Relaxed structures from a DFT study of C on O's site next to Lu on Hf's site in HfO2 (P21/c); at a 3-fold site of O

They can include metastable forms, forms that only their symmetry keeps from distorting, and reference structures, such as a clean host or a free molecule. Many lattices were held, and may come from another functional. Learned potentials proposed many of the starting structures, and made any amorphous part.

A supercell with the defect (1 C, 31 Hf, 1 Lu and 63 O atoms, charge +2, net moment 1 μB), relaxed in r2SCAN:
96
Lattice="1.7293 0 -10.4475 9.3624 0 5.2101 -5.1136 -10.3633 0.0068" pbc="T T T"
Hf 0.373 -2.417 -9.396
Hf -2.763 -10.174 -8.879
O -0.82 -6.182 -8.629
O 1.1 -8.983 -7.912
O 1.022 -3.849 -7.947
O 1.575 -6.475 -7.731
O 1.528 -1.347 -7.741
O -1.76 -9.45 -7.15
O 3.346 -4.307 -7.012
Hf 5.073 -5.355 -6.767
Hf -0.028 -5.429 -6.746
Hf 5.097 -0.106 -6.747
Hf 2.21 -7.959 -6.303
Hf 2.172 -2.819 -6.317
Hf 7.269 -2.792 -6.339
O 3.931 -6.909 -6.064
O 3.88 -1.644 -6.106
O -1.212 -6.925 -5.995
O 0.596 -9.101 -5.333
O 0.613 -3.941 -5.334
O 5.693 -3.871 -5.346
O 5.693 -9.103 -5.235
O 1.079 -1.274 -5.154
O 6.207 -1.224 -5.151
O 1.103 -6.442 -5.115
O 6.173 -6.376 -5.096
O 2.887 -8.591 -4.394
O 8.022 -3.47 -4.44
O 2.899 -3.39 -4.395
O -2.219 -8.655 -4.345
Hf 4.634 -2.345 -4.158
Hf -0.475 -7.561 -4.11
Hf 4.614 -7.517 -4.131
Hf -0.478 -2.42 -4.135
Hf -3.423 -10.234 -3.811
Hf 1.757 -10.145 -3.72
Hf 1.735 -4.963 -3.693
Hf 6.853 -4.967 -3.702
O 8.617 -0.837 -3.474
O -1.642 -6.062 -3.383
O 3.474 -5.993 -3.438
O 3.465 -0.767 -3.349
O 0.161 -9.05 -2.704
O 5.211 -8.999 -2.683
O 0.18 -3.841 -2.714
O 5.288 -3.846 -2.735
O 5.834 -1.373 -2.553
O 0.68 -6.527 -2.504
O 5.777 -6.524 -2.506
O 0.729 -1.336 -2.51
O 2.451 -9.545 -1.79
O 7.615 -4.356 -1.821
O 2.445 -4.386 -1.745
Hf -0.886 -5.4 -1.508
Hf 4.214 -5.394 -1.534
Hf 4.378 -0.274 -1.492
Hf 9.268 -0.228 -1.537
Hf 1.36 -7.971 -1.086
Hf 6.418 -7.964 -1.076
Hf 1.36 -2.788 -1.099
Hf 6.458 -2.849 -1.116
O 3.203 -1.9 -0.931
O -2.563 -9.73 -0.84
O 3.107 -6.954 -0.83
O 8.164 -1.776 -0.845
O -1.965 -6.953 -0.741
O -0.109 -9.123 -0.087
O 4.86 -9.131 -0.13
O -0.219 -3.927 -0.104
O 4.863 -3.931 -0.091
O 0.32 -6.425 0.128
O 5.384 -6.434 0.092
O 0.214 -1.261 0.087
O 5.441 -1.263 0.084
C -2.552 -9.533 0.52
O 7.175 -3.469 0.799
O 2.117 -8.616 0.854
O 2.025 -3.268 0.904
Hf 3.852 -2.413 1
Hf -1.194 -7.515 1.095
Hf 3.817 -7.539 1.088
O 2.757 -0.361 1.282
Hf 0.945 -10.13 1.541
Hf 6.007 -4.981 1.539
Hf 0.911 -4.918 1.524
O 2.628 -5.978 1.749
O 7.764 -0.864 1.792
O 4.578 -9.088 2.495
O 4.447 -3.814 2.489
O 4.871 -6.453 2.659
O 4.781 -1.301 2.661
O 1.658 -9.506 3.446
O 6.728 -4.339 3.442
Hf 8.495 -0.22 3.692
Lu 5.512 -7.867 4.137
O 7.281 -1.738 4.364

A supercell with the defect (1 C, 31 Hf, 1 Lu and 63 O atoms, charge +2, net moment 1 μB), relaxed in HSE06:
96
Lattice="1.7293 0 -10.4475 9.3624 0 5.2101 -5.1136 -10.3633 0.0068" pbc="T T T"
Hf 0.367 -2.417 -9.399
Hf -2.764 -10.171 -8.88
O -0.825 -6.189 -8.611
O 1.033 -3.847 -7.954
O 1.112 -8.985 -7.913
O 1.564 -6.473 -7.722
O 1.521 -1.341 -7.737
O -1.757 -9.443 -7.156
O 3.355 -4.291 -7.027
Hf 5.066 -5.355 -6.768
Hf -0.032 -5.43 -6.744
Hf 5.094 -0.103 -6.744
Hf 2.214 -7.96 -6.301
Hf 2.176 -2.817 -6.318
Hf 7.27 -2.795 -6.341
O 3.873 -1.632 -6.093
O -1.222 -6.909 -5.978
O 3.919 -6.892 -6.046
O 5.701 -3.867 -5.355
O 0.604 -9.1 -5.339
O 0.624 -3.94 -5.341
O 5.698 -9.103 -5.235
O 1.092 -6.444 -5.107
O 6.161 -6.374 -5.09
O 1.068 -1.278 -5.149
O 6.196 -1.223 -5.147
O 8.03 -3.486 -4.461
O -2.213 -8.668 -4.358
O 2.896 -8.607 -4.41
O 2.908 -3.402 -4.41
Hf 4.632 -2.344 -4.161
Hf -0.48 -7.561 -4.109
Hf 4.61 -7.517 -4.13
Hf -0.484 -2.423 -4.137
Hf -3.422 -10.238 -3.818
Hf 1.759 -10.145 -3.719
Hf 1.739 -4.962 -3.694
Hf 6.858 -4.968 -3.703
O 8.605 -0.854 -3.458
O -1.656 -6.084 -3.361
O 3.463 -6.011 -3.421
O 3.457 -0.773 -3.338
O 0.168 -9.053 -2.709
O 5.216 -9 -2.687
O 0.188 -3.845 -2.724
O 5.299 -3.849 -2.743
O 0.669 -6.526 -2.496
O 5.768 -6.523 -2.5
O 5.825 -1.374 -2.549
O 0.718 -1.336 -2.507
O 2.461 -9.528 -1.807
O 2.454 -4.37 -1.764
O 7.626 -4.34 -1.84
Hf -0.888 -5.401 -1.506
Hf 4.21 -5.396 -1.537
Hf 4.376 -0.278 -1.49
Hf 9.264 -0.228 -1.539
Hf 1.362 -7.972 -1.083
Hf 6.422 -7.965 -1.075
Hf 6.463 -2.851 -1.119
Hf 1.364 -2.79 -1.101
O 3.198 -1.893 -0.921
O -2.547 -9.718 -0.822
O 3.095 -6.936 -0.812
O 8.153 -1.76 -0.829
O -1.971 -6.931 -0.716
O -0.098 -9.123 -0.09
O 4.871 -9.133 -0.137
O -0.208 -3.926 -0.111
O 4.872 -3.929 -0.099
O 0.315 -6.428 0.139
O 5.374 -6.438 0.097
O 0.201 -1.262 0.093
O 5.434 -1.265 0.086
C -2.547 -9.533 0.528
O 2.133 -8.637 0.834
O 7.187 -3.491 0.777
O 2.037 -3.284 0.887
Hf 3.857 -2.42 0.993
Hf -1.196 -7.511 1.103
Hf 3.812 -7.536 1.087
O 2.75 -0.348 1.28
Hf 0.949 -10.127 1.54
Hf 6.012 -4.984 1.54
Hf 0.913 -4.916 1.525
O 2.614 -5.996 1.768
O 7.75 -0.885 1.81
O 4.592 -9.091 2.489
O 4.458 -3.818 2.48
O 4.859 -6.449 2.662
O 4.763 -1.304 2.664
O 1.673 -9.488 3.427
O 6.74 -4.322 3.423
Hf 8.49 -0.224 3.691
Lu 5.515 -7.863 4.139
O 7.267 -1.722 4.38

A supercell with the defect (1 C, 31 Hf, 1 Lu and 63 O atoms, charge +2, net moment 1 μB), relaxed in PBEsol:
96
Lattice="1.7293 0 -10.4475 9.3624 0 5.2101 -5.1136 -10.3633 0.0068" pbc="T T T"
Hf 0.377 -2.411 -9.396
Hf -2.765 -10.166 -8.882
O -0.822 -6.177 -8.626
O 1.099 -8.984 -7.909
O 1.024 -3.848 -7.945
O 1.575 -6.476 -7.73
O 1.527 -1.349 -7.744
O -1.759 -9.451 -7.154
O 3.352 -4.304 -7.017
Hf 5.076 -5.36 -6.766
Hf -0.026 -5.433 -6.746
Hf 5.099 -0.11 -6.746
Hf 2.207 -7.963 -6.303
Hf 2.171 -2.824 -6.319
Hf 7.268 -2.796 -6.339
O 3.926 -6.904 -6.06
O 3.877 -1.643 -6.101
O -1.214 -6.924 -5.995
O 0.598 -9.101 -5.331
O 0.613 -3.941 -5.333
O 5.696 -3.873 -5.344
O 5.693 -9.101 -5.239
O 1.077 -1.274 -5.158
O 6.206 -1.223 -5.153
O 1.101 -6.442 -5.114
O 6.173 -6.377 -5.099
O -2.215 -8.659 -4.354
O 2.89 -8.592 -4.396
O 8.025 -3.468 -4.443
O 2.901 -3.394 -4.399
Hf 4.634 -2.338 -4.159
Hf -0.475 -7.557 -4.11
Hf 4.616 -7.511 -4.131
Hf -0.477 -2.416 -4.136
Hf -3.425 -10.231 -3.815
Hf 1.755 -10.14 -3.72
Hf 1.732 -4.958 -3.694
Hf 6.851 -4.96 -3.703
O 8.616 -0.836 -3.474
O -1.647 -6.065 -3.38
O 3.47 -5.994 -3.435
O 3.462 -0.768 -3.346
O 0.162 -9.049 -2.702
O 5.211 -8.995 -2.684
O 0.179 -3.841 -2.712
O 5.287 -3.844 -2.734
O 5.835 -1.375 -2.555
O 0.677 -6.527 -2.504
O 5.777 -6.523 -2.509
O 0.727 -1.337 -2.515
O 2.453 -9.544 -1.793
O 2.448 -4.382 -1.751
O 7.617 -4.354 -1.824
Hf -0.886 -5.407 -1.505
Hf 4.216 -5.399 -1.534
Hf 4.382 -0.279 -1.491
Hf 9.27 -0.233 -1.539
Hf 1.355 -7.976 -1.085
Hf 6.417 -7.97 -1.078
Hf 6.455 -2.854 -1.117
Hf 1.356 -2.793 -1.102
O 3.198 -1.895 -0.93
O -2.555 -9.72 -0.836
O 3.101 -6.952 -0.827
O 8.161 -1.775 -0.843
O -1.974 -6.952 -0.736
O -0.113 -9.127 -0.084
O 4.859 -9.132 -0.132
O -0.218 -3.928 -0.104
O 4.862 -3.93 -0.09
O 0.316 -6.426 0.127
O 5.382 -6.434 0.091
O 0.217 -1.259 0.084
O 5.443 -1.265 0.084
C -2.549 -9.532 0.521
O 2.118 -8.618 0.849
O 7.177 -3.472 0.796
O 2.028 -3.273 0.898
Hf 3.853 -2.411 0.998
Hf -1.199 -7.513 1.098
Hf 3.818 -7.536 1.088
O 2.769 -0.351 1.28
Hf 0.941 -10.126 1.542
Hf 6.005 -4.977 1.539
Hf 0.908 -4.916 1.523
O 2.625 -5.984 1.754
O 7.761 -0.865 1.794
O 4.583 -9.086 2.496
O 4.446 -3.816 2.489
O 4.872 -6.458 2.661
O 4.779 -1.304 2.66
O 1.663 -9.501 3.442
O 6.731 -4.337 3.44
Hf 8.497 -0.222 3.69
Lu 5.509 -7.868 4.141
O 7.28 -1.735 4.366

A supercell with the defect (1 C, 31 Hf, 1 Lu and 63 O atoms, charge +2, net moment 1 μB), relaxed in RPBE:
96
Lattice="1.7293 0 -10.4475 9.3624 0 5.2101 -5.1136 -10.3633 0.0068" pbc="T T T"
Hf 0.379 -2.416 -9.395
Hf -2.764 -10.168 -8.879
O -0.82 -6.177 -8.659
O 1.082 -8.98 -7.908
O 1.004 -3.851 -7.939
O 1.589 -6.479 -7.744
O 1.54 -1.356 -7.747
O -1.765 -9.458 -7.141
O 3.328 -4.341 -6.981
Hf -0.024 -5.432 -6.75
Hf 5.081 -5.357 -6.767
Hf 5.099 -0.112 -6.749
Hf 2.205 -7.958 -6.306
Hf 2.169 -2.823 -6.317
Hf 7.269 -2.791 -6.336
O 3.955 -6.945 -6.102
O 3.892 -1.666 -6.129
O -1.194 -6.953 -6.021
O 0.583 -9.106 -5.324
O 0.597 -3.946 -5.325
O 5.679 -3.877 -5.336
O 5.683 -9.099 -5.233
O 1.095 -1.268 -5.162
O 6.221 -1.223 -5.159
O 1.117 -6.437 -5.126
O 6.188 -6.376 -5.104
O 2.864 -8.553 -4.36
O 2.876 -3.362 -4.364
O 8.003 -3.437 -4.405
O -2.236 -8.628 -4.314
Hf 4.633 -2.344 -4.156
Hf -0.473 -7.56 -4.111
Hf 4.615 -7.513 -4.132
Hf -0.472 -2.416 -4.134
Hf -3.423 -10.229 -3.804
Hf 1.757 -10.144 -3.722
Hf 1.729 -4.962 -3.692
Hf 6.847 -4.965 -3.701
O 3.496 -5.952 -3.472
O 8.643 -0.799 -3.51
O -1.616 -6.022 -3.418
O 3.48 -0.749 -3.37
O 0.151 -9.044 -2.698
O 5.199 -8.992 -2.676
O 0.167 -3.832 -2.701
O 5.271 -3.84 -2.724
O 5.851 -1.377 -2.561
O 0.695 -6.53 -2.515
O 5.788 -6.527 -2.514
O 0.747 -1.335 -2.514
O 2.426 -9.583 -1.755
O 7.593 -4.389 -1.789
O 2.42 -4.42 -1.705
Hf -0.883 -5.399 -1.507
Hf 4.214 -5.392 -1.531
Hf 4.386 -0.273 -1.498
Hf 9.271 -0.23 -1.537
Hf 1.357 -7.969 -1.088
Hf 6.414 -7.963 -1.075
Hf 1.359 -2.784 -1.095
Hf 6.454 -2.85 -1.113
O 3.22 -1.924 -0.958
O -2.578 -9.749 -0.853
O 3.133 -6.995 -0.867
O 8.191 -1.814 -0.879
O -1.939 -6.994 -0.785
O -0.118 -9.13 -0.084
O 4.846 -9.133 -0.121
O -0.229 -3.929 -0.095
O 4.851 -3.938 -0.08
O 0.329 -6.421 0.118
O 5.397 -6.427 0.086
O 0.227 -1.254 0.079
O 5.456 -1.262 0.081
C -2.555 -9.535 0.51
O 7.151 -3.427 0.839
O 2.089 -8.575 0.893
O 2.002 -3.226 0.941
Hf 3.849 -2.413 1.005
Hf -1.198 -7.525 1.084
Hf 3.821 -7.542 1.089
O 2.769 -0.36 1.277
Hf 0.942 -10.133 1.543
Hf 6.006 -4.979 1.54
Hf 0.912 -4.919 1.522
O 2.657 -5.939 1.708
O 7.795 -0.821 1.756
O 4.564 -9.083 2.506
O 4.432 -3.809 2.5
O 4.886 -6.462 2.653
O 4.798 -1.303 2.655
O 1.628 -9.546 3.484
O 6.703 -4.379 3.483
Hf 8.498 -0.213 3.693
Lu 5.518 -7.87 4.137
O 7.305 -1.773 4.327
